Relaxed structures: amorphous Sb40Ge28Te17S15

A learned potential made each cell by melting and quenching, and DFT then relaxed it at 0 K.

A cell of the glass, with its volume free (28 Ge, 15 S, 40 Sb and 17 Te atoms), relaxed in r2SCAN+rVV10:
100
Lattice="14.3014 0 0 0 14.3014 0 0 0 14.3014" pbc="T T T"
Sb 9.619 4.939 0.197
Ge 1.446 3.87 0.329
Te 1.3 8.181 0.391
Te 8.628 7.5 0.51
Ge 12.342 12.557 0.725
Ge 12.862 2.045 1.261
Ge 6.113 3.294 1.273
Ge 0.345 11.936 1.349
Te 4.469 5.391 1.419
S 3.901 11.366 1.35
Ge 1.764 14.027 1.509
Sb 9.197 1.018 1.948
Sb 11.923 5.554 1.94
Te 4.698 1.226 2.031
S 11.815 8.867 2.134
Sb 7.51 12.984 2.151
Ge 4.062 9.214 2.264
S 0.355 1.337 2.445
S 9.282 11.237 2.468
Sb 6.759 6.772 2.555
S 11.77 3.223 2.848
Sb 14.098 9.583 2.849
Ge 11.209 12.438 2.927
Sb 7.921 4.13 3.097
Te 0.676 6.257 3.368
Sb 3.488 3.273 3.729
S 10.593 0.132 3.762
Ge 2.649 13.4 3.923
S 10.564 6.162 3.952
S 2.516 9.679 4.013
Te 5.975 10.279 3.96
Ge 11.128 8.414 4.263
Ge 8.821 9.74 4.596
Ge 6.011 3.366 4.832
Ge 4.89 12.564 4.782
Ge 7.186 13.537 4.801
Te 12.638 11.443 4.893
Sb 4.775 6.77 5.089
Ge 2.218 7.603 5.058
Sb 13.331 5.093 5.588
Te 3.087 1.091 5.699
Te 13.001 1.496 5.675
Ge 7.104 1.415 5.955
Ge 12.852 7.787 6.029
Sb 1.221 11.912 5.964
Te 8.677 11.944 6.265
S 8.032 5.83 6.547
Te 1.659 4.678 6.61
Sb 9.483 2.622 6.67
Ge 5.909 4.958 6.719
Sb 5.393 8.989 6.721
Sb 0.816 8.926 6.956
Ge 0.792 1.13 7.13
Sb 8.159 8.248 7.085
Te 3.998 11.905 7.182
Sb 11.112 0.309 7.471
S 0.558 13.32 7.932
Ge 6.276 1.104 8.253
Te 11.866 4.591 8.293
Sb 11.328 7.787 8.307
Ge 5.912 3.454 8.738
Sb 11.073 10.711 8.805
Te 4.41 7.176 8.944
Sb 1.654 2.943 8.97
Ge 8.394 3.57 9.036
Ge 13.808 8.247 9.204
Sb 4.193 14.024 9.198
Sb 11.976 1.731 9.874
S 0.928 6.629 9.883
Sb 7.379 8.73 9.948
Te 8.395 14.068 9.856
Ge 13.672 3.825 10.021
Sb 13.678 10.816 10.053
Sb 6.249 12.184 10.181
S 3.31 10.535 10.261
Sb 8.345 5.987 10.444
Sb 4.27 4.358 10.632
Sb 1.294 0.442 10.931
Sb 9.807 9.711 11.175
Sb 9.632 2.593 11.282
Sb 3.3 8.301 11.293
Te 12.994 13.851 11.5
Ge 0.012 5.674 11.732
Sb 4.555 1.656 11.806
Sb 10.756 5.29 11.864
Sb 2.738 11.964 12.188
Sb 9.313 12.432 12.179
Sb 6.363 5.344 12.447
Ge 13.2 9.986 12.542
S 1.959 5.067 12.675
Te 5.613 8.629 13.021
Sb 6.569 13.034 12.958
Sb 6.96 2.577 13.151
Sb 2.213 1.431 13.436
Sb 13.065 7.425 13.439
Ge 4.845 11.09 13.612
Ge 0.977 10.63 13.669
S 11.479 10.847 13.774
S 13.491 3.593 14.034
Sb 11.141 0.496 14.113

A cell of the glass, with its volume free (28 Ge, 15 S, 40 Sb and 17 Te atoms), relaxed in r2SCAN+rVV10:
100
Lattice="14.4697 0 0 0 14.4697 0 0 0 14.4697" pbc="T T T"
Sb 9.052 10.369 0.08
Ge 6.84 13.457 0.051
Te 13.267 1.628 0.251
S 2.592 2.664 0.407
Te 7.123 7.226 0.484
Sb 0.602 8.96 0.525
Te 4.21 13.308 0.597
Ge 8.424 4.786 0.789
Sb 3.532 9.87 0.845
Te 11.911 8.231 0.987
Ge 0.882 2.163 1.77
Sb 9.784 1.332 1.962
Te 6.991 1.877 2.01
Sb 12.97 5.154 2.033
Sb 1.503 6.671 2.033
Sb 12.173 11.946 2.134
Sb 0.53 11.194 2.314
Sb 4.108 7.753 2.676
Te 7.579 12.302 2.732
S 9.301 5.262 2.903
Ge 10.882 3.639 2.95
Te 1.476 14.467 3.043
S 0.203 3.63 3.256
Sb 6.34 4.364 3.537
Sb 11.927 9.445 3.514
S 3.987 3.534 3.756
Sb 5.691 14.137 3.876
Sb 6.882 9.853 3.967
Ge 12.233 13.318 4.444
Ge 0.624 7.299 4.455
Sb 3.476 9.955 4.477
Ge 0.743 9.806 4.605
Sb 10.11 0.574 4.74
Te 9.435 8.886 4.734
Te 12.723 6.187 4.753
Sb 14.036 0.782 4.996
Sb 11.525 3.062 5.537
Ge 3.345 4.199 5.809
Ge 7.63 14.37 5.774
Sb 7.33 3.034 5.938
Ge 3.249 0.891 5.987
S 5.002 12.601 5.979
Sb 6.473 6.646 6.073
S 12.152 11.807 6.129
Sb 9.453 4.983 6.185
Ge 2.204 6.394 6.153
S 8.565 12.393 6.348
S 1.829 2.694 6.475
Ge 6.73 10.985 6.518
Ge 14.338 11.317 6.463
Sb 4.124 8.199 6.685
Sb 1.077 13.701 6.865
Sb 5.369 4.391 7.525
Ge 5.894 14.122 7.549
S 4.299 1.084 8.101
Te 0.644 6.01 8.244
Sb 8.602 9.55 8.198
Te 2.861 11.104 8.426
Ge 7.639 7.091 8.526
Sb 9.017 1.314 8.572
Sb 0.128 10.023 8.768
Sb 11.91 0.809 8.868
Sb 11.44 9.823 8.879
Sb 9.853 5.573 8.974
S 12.34 3.278 9.215
S 6.337 12.794 9.28
Ge 3.489 8.601 9.431
S 10.996 12.217 9.415
Te 2.263 4.361 9.742
Sb 0.55 14.359 9.657
Ge 8.883 3.403 10.211
Ge 7.862 14.137 10.339
Ge 2.973 13.105 10.371
S 6.651 3.698 10.538
Sb 5.843 6.926 10.529
Ge 14.208 11.966 10.647
Ge 8.112 10.172 10.734
Ge 9.35 12.281 11.005
Sb 5.459 9.745 11.116
Ge 12.167 2.126 11.161
Sb 11.842 8.64 11.485
Te 4.166 1.445 11.687
Te 1.659 8.402 11.681
Ge 1.988 5.827 11.942
S 1.723 11.845 11.961
Sb 0.078 2.526 12.339
Ge 9.346 8.846 12.346
Ge 6.591 0.391 12.366
Sb 8.07 6.519 12.387
Sb 9.919 2.602 12.581
Sb 12.828 11.001 12.822
Sb 6.395 3.01 12.917
Te 14.144 5.319 13.007
Ge 4.003 8.526 13.096
Sb 10.511 12.607 13.354
Sb 0.5 13.818 13.362
S 6.987 11.371 13.494
Te 4.067 5.922 13.571
Ge 2.832 0.621 13.845
Te 10.756 5.05 13.759

A cell of the glass, with its volume free (28 Ge, 15 S, 40 Sb and 17 Te atoms), relaxed in r2SCAN+rVV10:
100
Lattice="14.3832 0 0 0 14.3832 0 0 0 14.3832" pbc="T T T"
Sb 6.772 9.862 0.01
Te 2.544 11.297 0.246
S 8.875 6.219 0.311
Ge 6.889 7.235 0.532
S 10.529 14.212 0.51
Ge 12.719 0.509 0.573
Sb 14.027 8.028 0.711
S 13.707 12.78 0.651
Te 5.454 13.872 0.723
Sb 12.365 4.659 0.776
Ge 1.441 6.133 1.187
Ge 3.519 7.429 1.477
Sb 9.753 3.445 1.622
Sb 1.892 0.821 1.655
Ge 1.305 9.752 1.952
S 7.071 2.677 2.059
Sb 5.487 5.793 2.288
Sb 6.399 10.794 2.665
Ge 5.561 1.264 2.778
Ge 13.82 1.323 2.755
Sb 11.278 10.415 2.804
Ge 13.571 3.794 2.949
Ge 12.856 12.641 2.892
Sb 8.928 12.134 2.998
Sb 3.379 2.819 3.066
S 1.166 4.903 3.119
S 3.021 8.849 3.118
Te 10.552 1.355 3.485
Sb 9.359 7.644 3.563
S 12.853 7.241 3.733
Ge 0.405 11.241 3.655
Ge 9.764 5.015 3.776
Te 2.686 12.62 3.83
Sb 6.656 8.164 4.331
Ge 12.147 5.173 4.446
Ge 0.483 7.57 5.044
Te 6.405 14.325 4.996
Te 13.627 0.296 5.295
S 6.139 4 5.381
Ge 8.4 3.846 5.504
S 14.37 9.983 5.516
Sb 11.709 10.576 5.685
Sb 8.993 1.252 5.792
Sb 2.669 2.154 5.811
Te 8.84 11.672 5.786
S 3.431 6.015 5.943
Ge 10.654 8.075 5.927
Ge 1.838 13.995 5.866
Ge 5.691 6.139 5.991
Te 3.841 9.928 6.499
Ge 7.47 9.473 6.621
Sb 13.783 2.893 6.743
Ge 12.067 6.15 6.684
Sb 5.095 1.4 7.165
S 14.108 6.828 7.218
S 11.347 2.438 7.354
S 8.62 4.756 7.557
S 9.167 8.364 7.612
Ge 2.035 12.157 7.704
Ge 5.897 11.024 7.931
Sb 3.529 7.475 7.959
Ge 10.804 4.523 8.073
S 5.869 6.731 8.179
Sb 11.242 13.385 8.704
Te 4.085 13.602 8.756
Te 14.326 13.793 8.885
Ge 14.116 2.344 9.414
Sb 7.862 1.723 9.528
Te 8.388 12.582 9.62
Te 2.363 2.777 9.77
Te 11.918 10.819 9.83
Te 6.133 3.832 10.235
Te 5.834 9.48 10.172
Sb 1.702 10.444 10.248
Ge 10.873 4.627 10.487
Sb 9.139 9.966 10.573
Sb 13.55 4.81 10.9
Te 12.93 7.76 10.92
Sb 11.853 0.706 10.976
Sb 9.234 6.635 10.982
Sb 6.592 14.14 11.281
Sb 2.109 5.819 11.388
Sb 4.132 11.347 11.356
Sb 0.591 12.838 11.498
Sb 9.701 2.494 11.584
Sb 2.729 1.005 11.96
Sb 1.044 8.348 12.472
Sb 5.246 2.534 12.623
Te 5.599 6.454 12.635
Sb 10.467 13.159 12.684
Ge 7.958 5.005 12.756
Sb 12.739 11.403 12.818
Sb 11.003 7.406 13.094
Sb 13.195 2.716 13.193
Sb 9.767 10.059 13.515
Sb 3.872 9.06 13.61
Ge 2.172 4.697 13.734
Sb 7.439 1.097 13.851
Ge 1.38 2.401 13.87
Ge 4.589 4.583 14.3

A cell of the glass, with its volume free (28 Ge, 15 S, 40 Sb and 17 Te atoms), relaxed in r2SCAN+rVV10:
100
Lattice="14.3968 0 0 0 14.3968 0 0 0 14.3968" pbc="T T T"
Sb 10.224 5.057 0.086
S 1.687 1.128 0.283
Ge 4.024 6.9 0.266
Ge 0.797 9.722 0.33
Te 12.463 8.954 0.508
Te 14.273 5.743 0.606
S 0.559 11.827 0.856
Te 12.242 13.95 1.102
Sb 2.585 4.633 1.178
Sb 8.814 12.072 1.302
Sb 7.732 0.361 1.439
Sb 12.342 3.575 1.446
Te 5.139 2.88 1.647
Ge 8.45 8.535 1.581
S 4.198 13.412 1.577
Ge 10.522 7.106 1.783
S 2.148 8.684 1.779
Ge 3.274 1.047 1.871
Sb 8.43 4.372 2.222
Sb 6.619 6.703 2.256
Sb 10.343 1.281 2.401
Sb 11.768 10.984 2.601
Sb 13.623 6.748 3.222
Ge 0.697 8.982 3.529
Sb 0.094 11.614 3.45
S 4.42 10.613 3.72
Ge 4.523 12.796 3.7
Te 14.265 1.568 3.787
S 11.868 4.188 3.903
Ge 8.675 9.563 3.891
Ge 2.395 1.206 4.168
Sb 10.018 5.781 4.223
Sb 3.501 6.605 4.23
Te 6.864 13.75 4.519
Sb 1.058 5.113 4.735
Te 11.162 9.184 4.751
Te 7.221 7.648 4.95
S 10.444 12.533 5.026
S 2.821 13.559 4.987
Te 5.23 4.465 5.091
Sb 10.443 0.597 5.275
Ge 8.315 11.647 5.312
Ge 5.218 10.171 5.901
Sb 13.254 0.067 5.975
Ge 3.363 2.711 5.962
Ge 1.215 8.795 5.953
Ge 3.596 8.31 6.248
Te 14.345 10.952 6.571
Sb 14.29 6.648 6.926
S 4.843 1.367 6.975
Te 8.787 4.028 7.151
S 9.928 7.662 7.471
Ge 6.289 4.744 7.595
Te 3.553 11.638 7.697
Sb 13.281 2.241 7.942
Sb 7.79 10.884 7.901
Ge 2.624 3.645 8.147
Sb 5.992 13.116 8.197
Sb 6.351 7.252 8.412
Ge 3.693 7.443 8.524
Sb 11.831 12.346 8.532
Sb 11.443 9.349 8.62
Ge 1.764 5.884 8.712
Ge 9.742 5.876 8.81
Te 8.652 0.675 8.986
Sb 5 2.87 9.02
Ge 1.178 2.119 9.394
Sb 12.189 5.042 9.473
Ge 13.944 8.698 9.455
Sb 9.296 12.444 9.847
Sb 3.006 9.635 9.875
Sb 1.425 13.904 9.854
Sb 11.93 0.673 9.959
Sb 7.946 6.502 10.745
Sb 13.46 11.161 10.705
Ge 5.481 12.523 10.753
S 4.163 4.989 11
S 7.595 4.098 11.128
Ge 0.953 5.82 11.115
Te 9.946 9.36 11.11
Sb 5.588 9.896 11.059
Sb 11.003 3.141 11.28
Ge 7.223 0.968 11.408
Sb 12.994 7.04 11.43
Ge 1.005 3.407 11.569
Te 3.386 13.647 11.848
Sb 13.833 14.21 11.994
Sb 2.953 7.256 12.118
S 7.045 13.197 12.222
Ge 5.755 4.371 12.406
S 1.383 9.326 12.669
Ge 11.627 10.681 12.677
Sb 13.283 2.558 12.893
Sb 5.094 1.965 13.302
Te 9.037 1.526 13.454
Ge 2.559 2.921 13.485
Sb 10.386 13.083 13.493
S 6.118 6.105 13.761
Te 5.015 10.133 13.818
Sb 7.82 10.106 13.882

A cell of the glass, with its volume free (28 Ge, 15 S, 40 Sb and 17 Te atoms), relaxed in r2SCAN+rVV10:
100
Lattice="14.3273 0 0 0 14.3273 0 0 0 14.3273" pbc="T T T"
Te 4.355 11.027 0.065
Te 8.203 3.601 0.636
S 4.029 7.219 0.61
Te 1.379 4.761 0.821
Sb 10.85 13.768 0.794
Te 8.285 11.446 1.024
Ge 13.281 3.873 1.217
Ge 2.476 8.711 1.4
Ge 11.661 9.003 1.541
Ge 2.43 12.386 1.47
S 4.767 3.179 1.787
Sb 2.6 2.082 2.121
Sb 11.789 5.972 2.093
Sb 5.899 7.774 2.093
Sb 5.393 10.626 2.632
Ge 1.525 6.686 2.714
Te 4.229 14.071 2.769
Sb 8.337 0.744 3.129
Ge 13.07 2.281 3.121
Te 13.784 9.633 3.073
Sb 9.807 10.181 3.248
Sb 14.314 14.213 3.159
Sb 7.136 4.663 3.431
S 8.69 7.995 3.527
Sb 2.687 10.578 3.637
Ge 10.679 2.015 3.798
Sb 9.983 4.605 3.945
S 3.108 5.742 4.149
Sb 11.873 13.072 4.215
Sb 13.642 6.369 4.27
Ge 4.752 7.29 4.583
Ge 7.086 2.337 4.903
Ge 14.072 3.758 4.874
Sb 7.813 12.772 4.871
Sb 2.457 2.895 4.991
Ge 3.466 12.906 5.027
Ge 12.929 10.868 5.202
S 6.493 6.108 5.644
Te 1.506 0.305 5.821
Ge 8.327 7.748 5.846
Ge 11.021 1.786 6.209
Te 6.67 9.991 6.278
Sb 10.833 5.703 6.512
Sb 3.848 9.113 6.494
Te 11.088 9.469 6.458
Sb 5.048 1.904 6.619
Sb 5.55 13.407 6.729
Ge 8.711 2.191 6.828
Ge 12.515 3.589 6.815
Te 0.511 11.466 6.93
S 1.224 7.915 6.951
Sb 11.921 13.793 6.99
Ge 9.332 13.101 7.117
S 3.849 5.552 7.755
Sb 1.387 5.644 7.954
Sb 8.748 4.477 8.181
S 8.391 0.486 8.322
Ge 4.561 7.551 8.578
Sb 0.126 9.368 8.704
Sb 9.785 11.009 8.768
Sb 7.214 7.318 8.939
S 12.57 6.323 8.984
Sb 7.007 10.194 9.097
Ge 12.676 4.08 9.28
Te 2.82 2.663 9.367
Sb 5.584 3.772 9.431
Ge 5.698 0.203 9.797
Te 13.89 0.647 9.912
Sb 2.46 10.572 9.983
Te 10.313 3.327 10.19
Sb 3.05 0.053 10.565
Sb 1.279 6.437 10.707
S 6.536 2.041 10.949
S 9.971 7.697 10.875
Sb 3.528 8.113 11.007
Ge 12.982 7.454 11.068
Ge 13.966 2.98 11.156
Sb 9.185 12.973 11.248
S 4.956 5.262 11.4
Sb 13.07 11.298 11.499
Ge 6.958 6.396 11.564
Ge 12.215 13.852 11.645
Te 6.275 12.709 11.744
Sb 2.085 3.846 11.906
S 6.632 8.657 12.248
Ge 10.115 5.693 12.293
Ge 8.858 8.724 12.535
Sb 1.381 11.22 12.624
S 12.441 5.843 12.678
Sb 9.222 0.856 13.142
Ge 9.497 11.007 13.076
Te 2.799 0.924 13.241
Sb 12.294 2.932 13.259
Te 0.658 8.726 13.75
Sb 5.518 2.558 13.767
Te 13.402 0.346 14.052
Sb 11.882 11.165 14.095
Ge 7.284 6.079 14.184
Sb 6.705 14.246 14.242
S 9.3 7.317 14.276

A cell of the glass, with its volume free (28 Ge, 15 S, 40 Sb and 17 Te atoms), relaxed in r2SCAN+rVV10:
100
Lattice="14.3709 0 0 0 14.3709 0 0 0 14.3709" pbc="T T T"
Ge 3.057 0.973 0.224
Sb 10.237 5.049 0.472
Sb 0.303 0.26 0.642
S 11.687 9.263 0.591
S 3.154 8.184 0.78
Sb 0.677 8.345 0.971
Ge 11.75 11.515 1.05
Ge 14.225 12.031 1.033
Sb 8.03 6.894 1.481
Sb 5.433 12.278 1.467
Ge 13.826 4.159 1.677
Ge 1.796 5.039 1.778
Sb 10.716 0.649 1.865
Ge 10.028 8.632 2.034
Sb 7.361 0.118 2.132
Te 8.36 10.705 2.09
S 12.545 5.994 2.24
Sb 6.927 2.997 2.309
Te 3.225 3.065 2.648
Sb 9.857 3.293 2.765
Ge 13.227 0.856 2.873
Te 3.111 13.593 3.016
S 4.869 6.573 3.42
Sb 10.46 12.048 3.403
Ge 0.971 12.065 3.363
S 13.581 2.946 3.601
S 13.098 8.859 3.967
Ge 5.053 4.388 4.097
Te 1.688 6.43 4.071
Ge 13.43 6.554 4.252
Ge 10.858 9.376 4.259
Te 8.24 6.134 4.367
S 1.781 10.405 4.643
Sb 7.319 13.33 4.696
Sb 14.221 13.878 5.001
Ge 4.549 13.482 5.338
S 4.654 1.399 5.461
Ge 5.815 7.007 5.521
Te 5.56 9.788 5.508
Ge 9.989 7.534 5.736
Te 10.433 1.296 5.774
Sb 7.226 1.558 5.904
Ge 0.085 9.403 5.88
Sb 2.12 2.579 6.287
Sb 11.8 5.65 6.258
Sb 12.856 11.688 6.313
Ge 3.98 4.524 6.43
Sb 10.025 11.721 7.081
S 0.259 4.06 7.246
Sb 2.342 13.133 7.178
Te 2.788 6.659 7.458
Ge 3.634 9.577 7.524
Te 6.156 4.085 7.86
Sb 8.465 7.647 7.935
Sb 7.158 10.245 7.907
Ge 9.777 14.295 7.862
Te 13.294 0.875 8.288
Te 7.267 0.309 8.47
Sb 12.81 7.188 8.501
Sb 3.052 1.18 8.643
S 4.003 11.842 8.583
Sb 10.355 3.585 8.709
Sb 14.216 12.322 8.748
S 5.346 8.811 9.153
Ge 10.556 8.383 9.414
Sb 0.631 4.225 9.619
Sb 0.79 9.527 9.557
Ge 10.461 10.87 9.591
Ge 2.95 5.717 9.918
Sb 11.066 0.869 10.022
Sb 0.808 1.486 10.446
Sb 12.276 4.979 10.364
Ge 2.83 11.056 10.442
S 8.337 11.218 10.382
Sb 5.529 5.036 10.476
Sb 8.764 5.128 10.567
Sb 12.14 12.314 11.081
S 2.024 12.961 11.332
Sb 5.132 2.312 11.378
Sb 4.759 9.525 11.512
Sb 2.331 7.619 11.725
Sb 13.213 9.602 11.741
Sb 10.463 7.243 11.838
S 5.502 13.295 11.807
Ge 8.443 10.732 12.637
Te 2.652 2.897 12.686
Te 7.905 8.166 12.793
Te 8.836 3.415 12.937
Ge 3.544 13.401 12.977
Te 8.908 14.125 13.096
Te 14.094 6.74 13.158
Ge 10.507 12.029 13.242
Sb 0.95 10.527 13.497
Ge 6.821 12.478 13.457
Sb 12.881 3.595 13.604
Sb 12.176 0.853 13.692
Ge 6.288 3.023 13.862
Te 5.572 5.59 13.917
Ge 2.961 6.162 14.104
S 3.639 11.508 14.22
